Relaxed point defects in NiPtSi2 (Pmn21)

Each is one defect in a periodic cell, named by the atoms that it adds and removes. Nearby atoms may have rearranged, and its site needn't be the most stable one. Unless it was free, the lattice is the bulk crystal's, which may come from another functional.

One interstitial H atom (HNi4Pt4Si8), relaxed in r2SCAN with the lattice free:
17
Lattice="0 -10.8092 0.071 -3.499 -16.2137 0.1065 0 -16.1753 -5.7556" pbc="T T T"
Si -1.761 -23.796 -5.153
Si -1.733 -29.201 -5.117
Pt -3.496 -30.953 -4.485
Pt -3.496 -36.368 -4.441
Ni -3.496 -33.676 -3.806
Ni -3.496 -28.246 -3.844
Si -1.748 -26.529 -3.158
Si -1.746 -21.124 -3.193
Si -3.496 -29.918 -2.278
Si -3.496 -24.635 -2.215
Pt -1.732 -17.482 -1.66
Pt -1.762 -22.886 -1.625
H -3.496 -20.217 -1.14
Ni -1.737 -20.176 -0.963
Ni -1.757 -14.772 -0.998
Si -3.496 -27.352 -0.215
Si -3.496 -22.049 -0.171
